Relaxed crystal structures

Ca3HfSi2O9 (P21/c), relaxed in r2SCAN:
{"group": "P2_1/c", "cell": {"a": 7.363, "b": 10.143, "c": 10.416, "beta": 91.28}, "sites": [["Ca", "4e", 0.1184, 0.1695, 0.0868], ["Ca", "4e", 0.364, 0.0789, 0.3885], ["Ca", "4e", 0.3729, 0.6955, 0.4007], ["Hf", "4e", 0.1217, 0.5621, 0.1156], ["Si", "4e", 0.1681, 0.6233, 0.6829], ["Si", "4e", 0.4011, 0.1367, 0.8077], ["O", "4e", 0.0854, 0.0036, 0.2549], ["O", "4e", 0.0928, 0.1121, 0.5114], ["O", "4e", 0.1054, 0.7347, 0.2393], ["O", "4e", 0.1442, 0.6131, 0.5303], ["O", "4e", 0.3034, 0.0016, 0.7619], ["O", "4e", 0.3402, 0.6088, 0.0161], ["O", "4e", 0.3557, 0.2328, 0.2234], ["O", "4e", 0.3795, 0.1692, 0.9573], ["O", "4e", 0.384, 0.607, 0.7281]]}

CaSiF6 (R-3), relaxed in PBE0:
{"group": "R-3", "cell": {"a": 5.542, "c": 13.66}, "sites": [["Si", "3a", 0, 0, 0], ["Ca", "3b", 0, 0, 0.5], ["F", "18f", 0.177, 0.2845, 0.0714]]}

Ca2ZnSi2O7 (P-421m), relaxed in r2SCAN:
{"group": "P-42_1m", "cell": {"a": 7.809, "c": 4.992}, "sites": [["Ca", "4e", 0.332, 0.168, 0.5035], ["Zn", "2a", 0, 0, 0], ["Si", "4e", 0.141, 0.359, 0.9339], ["O", "2c", 0.5, 0, 0.1834], ["O", "4e", 0.1416, 0.3584, 0.2539], ["O", "8f", 0.0823, 0.1852, 0.7796]]}

CaSiF6 (P42/mcm), relaxed in r2SCAN:
{"group": "P4_2/mcm", "cell": {"a": 4.57, "c": 8.647}, "sites": [["Si", "2a", 0, 0, 0], ["Ca", "2d", 0.5, 0.5, 0.25], ["F", "4i", 0.2635, 0.2635, 0], ["F", "8o", 0.1868, 0.1868, 0.3634]]}

CaSiF6 (P-1), relaxed in r2SCAN:
{"group": "P-1", "cell": {"a": 4.57, "b": 4.553, "c": 8.823, "alpha": 84.25, "beta": 83.68, "gamma": 86.46}, "sites": [["Si", "1a", 0, 0, 0], ["Si", "1b", 0, 0, 0.5], ["Ca", "2i", 0.5408, 0.5417, 0.261], ["F", "2i", 0.2402, 0.2689, 0.9826], ["F", "2i", 0.1906, 0.8016, 0.1334], ["F", "2i", 0.2167, 0.8336, 0.8601], ["F", "2i", 0.2858, 0.7398, 0.502], ["F", "2i", 0.1575, 0.1901, 0.6191], ["F", "2i", 0.1861, 0.1978, 0.3499]]}

CaSiF6 (P-31c), relaxed in r2SCAN:
{"group": "P-31c", "cell": {"a": 5.047, "c": 9.367}, "sites": [["Si", "2b", 0, 0, 0], ["Ca", "2c", "1/3", "2/3", 0.25], ["F", "12i", 0.2674, 0.2793, 0.1046]]}

CaSiF6 (P63/m), relaxed in r2SCAN:
{"group": "P6_3/m", "cell": {"a": 4.997, "c": 9.618}, "sites": [["Si", "2b", 0, 0, 0], ["Ca", "2c", "1/3", "2/3", 0.25], ["F", "12i", 0.2667, 0.2842, 0.1021]]}

Ca3SiF10 (C2/m), relaxed in r2SCAN:
{"group": "C2/m", "cell": {"a": 7.644, "b": 7.871, "c": 14.269, "beta": 104.47}, "sites": [["Ca", "2a", 0, 0, 0], ["Ca", "2b", 0, 0.5, 0], ["Ca", "8j", 0.3458, 0.2415, 0.196], ["Si", "4i", 0.2182, 0, 0.3622], ["F", "4i", 0.2924, 0, 0.0946], ["F", "4i", 0.8045, 0, 0.1116], ["F", "8j", 0.0462, 0.2581, 0.094], ["F", "4i", 0.3966, 0, 0.2917], ["F", "8j", 0.123, 0.1545, 0.2657], ["F", "4i", 0.0195, 0, 0.3833], ["F", "8j", 0.3162, 0.1562, 0.4245]]}

CaSiF6 (P4/nmm), relaxed in r2SCAN:
{"group": "P4/nmm", "origin": 1, "cell": {"a": 5.588, "c": 6.804}, "sites": [["Ca", "2a", 0, 0, 0], ["Si", "2c", 0, 0.5, 0.2408], ["F", "2c", 0, 0.5, 0.9842], ["F", "2c", 0, 0.5, 0.4743], ["F", "8j", 0.2154, 0.7154, 0.2149]]}

CaSiF6 (Pn-3), relaxed in r2SCAN:
{"group": "Pn-3", "origin": 2, "cell": {"a": 7.713}, "sites": [["Si", "4b", 0, 0, 0], ["Ca", "4c", 0.5, 0.5, 0.5], ["F", "24h", 0.2129, 0.0399, 0.9662]]}
